Relaxed surfaces of Pr4O3I4 (Pmm2)

Miller indices refer to the conventional cell with roughly a = 4.1 Å, b = 8.2 Å, c = 9.4 Å. A slab's termination, or an adsorbate's site, needn't be the most stable one. Unless it was free, the lattice is the bulk crystal's, which may come from another functional.

A (001) slab (8 I, 6 O and 8 Pr atoms), relaxed in r2SCAN+rVV10 with the first 8 atoms held:
22
Lattice="4.0776 0 0 0 8.1809 0 0 0 30.8339" pbc="T T F"
Pr 0 0 12.036
Pr 0 4.09 12.087
I 2.039 2.054 13.891
I 2.039 6.127 13.891
I 0 0 16.943
I 0 4.09 17.043
Pr 2.039 2.019 18.803
Pr 2.039 6.162 18.803
I 0 0 7.753
I 0 4.09 7.864
Pr 2.039 2.018 9.64
Pr 2.039 6.163 9.64
O 0 2.088 10.849
O 0 6.093 10.849
O 2.039 0 10.862
O 2.039 0 20.026
O 0 2.089 20.014
O 0 6.092 20.014
Pr 0 0 21.2
Pr 0 4.09 21.252
I 2.039 2.048 23.068
I 2.039 6.133 23.068

A (010) slab (16 I, 12 O and 16 Pr atoms), relaxed in r2SCAN+rVV10:
44
Lattice="4.0776 0 0 0 18.3259 0 0 0 31.9218" pbc="T T F"
I 0 3.645 7.458
Pr 0 0.494 7.833
I 2.039 16.68 9.497
I 2.039 7.264 9.835
O 0 1.36 9.938
Pr 2.039 2.594 9.947
O 0 10.332 9.867
Pr 2.039 11.263 9.982
I 0 13.366 11.641
Pr 0 8.905 11.803
Pr 0 0.068 11.888
O 2.039 1.23 11.928
O 2.039 10.159 11.895
I 0 4.336 12.02
I 2.039 16.442 13.808
O 0 10.23 13.939
Pr 2.039 11.413 13.877
O 0 1.187 14.001
Pr 2.039 2.409 13.951
I 2.039 7.222 14.024
I 0 13.279 15.82
Pr 0 9.044 15.968
Pr 0 18.207 15.954
I 0 4.116 16.102
O 0 10.35 17.921
I 2.039 16.385 17.898
O 0 1.067 17.983
Pr 2.039 2.25 18.045
Pr 2.039 11.572 17.971
I 2.039 7.279 18.114
I 0 13.499 19.902
O 2.039 0.996 20.027
Pr 0 9.231 20.033
O 2.039 10.393 19.993
Pr 0 18.068 20.119
I 0 4.203 20.281
Pr 2.039 2.1 21.94
O 0 10.523 21.984
Pr 2.039 11.757 21.975
O 0 1.169 22.054
I 2.039 16.427 22.087
I 2.039 7.517 22.425
Pr 0 9.657 24.088
I 0 12.808 24.464

A (013) slab (16 I, 12 O and 16 Pr atoms), relaxed in r2SCAN+rVV10 with the first 23 atoms held:
44
Lattice="4.0776 0 0 0 26.1975 0 0 0 30.488" pbc="T T F"
O 0 6.822 12.726
I 2.039 24.26 12.699
Pr 2.039 11.063 13.015
Pr 0 4.451 13.105
I 0 17.401 13.503
I 2.039 1.879 14.124
O 0 10.573 14.126
Pr 2.039 14.845 14.427
Pr 0 8.266 14.583
I 0 21.268 14.84
O 2.039 12.525 14.868
I 2.039 5.727 15.56
O 0 14.486 15.587
Pr 2.039 18.727 15.877
Pr 0 12.115 15.966
I 0 25.066 16.364
I 2.039 9.543 16.985
O 0 18.237 16.988
Pr 2.039 22.509 17.289
Pr 0 15.93 17.444
I 0 2.735 17.701
O 2.039 20.189 17.73
I 2.039 13.391 18.422
I 0 1.014 8.701
I 0 5.703 9.106
Pr 2.039 3.18 10.257
I 0 9.698 10.618
O 0 2.829 11.431
Pr 2.039 7.129 11.545
Pr 0 0.495 11.908
O 2.039 4.832 11.999
I 0 13.606 11.954
O 0 22.149 18.466
Pr 2.039 0.125 18.648
Pr 0 19.77 18.819
O 0 25.865 19.814
I 2.039 17.217 19.876
Pr 2.039 3.825 20.203
Pr 0 23.565 20.312
O 2.039 1.577 20.548
O 0 3.494 21.198
I 2.039 21.062 21.332
Pr 0 1.163 21.595
I 2.039 24.989 22.851

A (012) slab (12 I, 9 O and 12 Pr atoms), relaxed in r2SCAN+rVV10 with the first 15 atoms held:
33
Lattice="4.0776 0 0 0 18.7528 0 0 0 29.7945" pbc="T T F"
Pr 2.039 5.581 12.301
O 2.039 3.222 12.383
Pr 0 2.649 13.405
O 0 5.05 13.393
I 0 11.867 13.689
I 2.039 18.704 14.02
Pr 2.039 9.197 14.326
O 0 8.544 15.349
Pr 0 6.194 15.448
I 0 15.387 15.775
I 2.039 3.535 16.027
Pr 2.039 12.719 16.298
O 2.039 10.36 16.38
Pr 0 9.787 17.403
O 0 12.188 17.39
I 0 0.133 8.44
I 0 4.631 9.642
Pr 2.039 1.993 10.342
O 0 1.416 11.448
I 2.039 15.367 11.424
Pr 0 17.825 11.505
I 0 8.247 11.758
I 0 0.339 17.8
I 2.039 7.096 18.059
Pr 2.039 16.314 18.241
O 0 15.665 19.305
Pr 0 13.315 19.434
I 2.039 10.682 20.068
O 2.039 17.412 20.363
Pr 2.039 0.938 20.453
Pr 0 16.825 21.328
O 0 0.429 21.369
I 2.039 14.283 22.175
